Relaxed crystal structures

KNaSO4 (P3m1), relaxed in HSE06:
{"group": "P3m1", "cell": {"a": 5.635, "c": 7.245}, "sites": [["K", "1a", 0, 0, 0], ["K", "1b", "1/3", "2/3", 0.3272], ["Na", "1a", 0, 0, 0.4985], ["Na", "1c", "2/3", "1/3", 0.7098], ["S", "1b", "1/3", "2/3", 0.7693], ["S", "1c", "2/3", "1/3", 0.2268], ["O", "1b", "1/3", "2/3", 0.97], ["O", "1c", "2/3", "1/3", 0.0247], ["O", "3d", 0.1909, 0.8091, 0.6973], ["O", "3d", 0.8089, 0.1911, 0.2976]]}

K2SO4 (P63mc), relaxed in HSE06:
{"group": "P6_3mc", "cell": {"a": 5.71, "c": 8.728}, "sites": [["K", "2a", 0, 0, 0.436], ["K", "2b", "1/3", "2/3", 0.6829], ["S", "2b", "1/3", "2/3", 0.2265], ["O", "2b", "1/3", "2/3", 0.3954], ["O", "6c", 0.1919, 0.8081, 0.1714]]}

K2S2O7 (Imm2), relaxed in HSE06:
{"group": "Imm2", "cell": {"a": 14.302, "b": 5.569, "c": 4.851}, "sites": [["K", "4c", 0.3449, 0, 0.685], ["S", "4c", 0.1017, 0, 0.7647], ["O", "2a", 0, 0, -0.0786], ["O", "4c", 0.1644, 0, -0.0002], ["O", "8e", 0.1057, 0.2192, 0.6088]]}

K2S2O7 (P1), relaxed in HSE06:
{"group": "P1", "cell": {"a": 5.443, "b": 5.248, "c": 7.871, "alpha": 74.78, "beta": 61.37, "gamma": 88.91}, "sites": [["K", "1a", 0.388, 0.118, 0.322], ["K", "1a", 0.3836, 0.4112, 0.8104], ["S", "1a", 0.8869, 0.6346, 0.2887], ["S", "1a", -0.1354, 0.8479, 0.9138], ["O", "1a", -0.1049, -0.1201, 0.1072], ["O", "1a", 0.9526, 0.7772, 0.3978], ["O", "1a", -0.3629, 0.0008, 0.9272], ["O", "1a", 0.0944, 0.4711, 0.192], ["O", "1a", 0.8054, 0.5673, 0.9475], ["O", "1a", 0.5993, 0.5044, 0.4012], ["O", "1a", 0.1389, 0.9672, 0.7444]]}

K2S2O7 (C2), relaxed in HSE06:
{"group": "C2", "cell": {"a": 7.465, "b": 7.506, "c": 7.129, "beta": 108.67}, "sites": [["K", "4c", 0.1978, 0.429, 0.2686], ["S", "4c", 0.1496, 0.928, 0.1887], ["O", "2a", 0, 0.0303, 0], ["O", "4c", 0.1869, 0.0657, 0.3378], ["O", "4c", 0.3086, 0.8834, 0.1244], ["O", "4c", 0.0501, 0.7766, 0.2313]]}

KNaSO4 (I-4), relaxed in HSE06:
{"group": "I-4", "cell": {"a": 5.792, "c": 6.923}, "sites": [["K", "2b", 0, 0, 0.5], ["Na", "2c", 0, 0.5, 0.25], ["S", "2a", 0, 0, 0], ["O", "8g", 0.1246, 0.167, 0.1233]]}

K2S2O7 (C2), relaxed in HSE06:
{"group": "I2", "cell": {"a": 7.777, "b": 5.516, "c": 9.875, "beta": 97.57}, "sites": [["K", "4c", 0.9838, 0.275, 0.2258], ["S", "4c", 0.1867, 0.7662, -0.0016], ["O", "2a", 0, -0.0916, 0], ["O", "4c", 0.3062, -0.0467, 0.0494], ["O", "4c", 0.1829, 0.5586, 0.0865], ["O", "4c", 0.1892, 0.7062, 0.8559]]}

KNaSO4 (Ama2), relaxed in HSE06:
{"group": "Ama2", "cell": {"a": 8.644, "b": 9.02, "c": 5.655}, "sites": [["K", "4a", 0, 0, 0.01], ["Na", "4b", 0.25, 0.6698, 0.9809], ["S", "4b", 0.25, 0.2996, 0.0145], ["O", "4b", 0.25, 0.1623, 0.8714], ["O", "4b", 0.25, 0.4288, 0.8535], ["O", "8c", 0.1114, 0.2999, 0.1678]]}

KNaSO4 (Cc), relaxed in HSE06:
{"group": "Cc", "cell": {"a": 5.679, "b": 9.094, "c": 8.727, "beta": 90.57}, "sites": [["K", "4a", 0.01, -0.0052, 0], ["Na", "4a", 1.0091, 0.6572, 0.3141], ["S", "4a", 0.0114, 0.3137, 0.2217], ["O", "4a", 0.8864, 0.1722, 0.2392], ["O", "4a", 0.8429, 0.4359, 0.2446], ["O", "4a", 0.1115, 0.3214, 0.0664], ["O", "4a", 0.204, 0.3227, 0.3361]]}
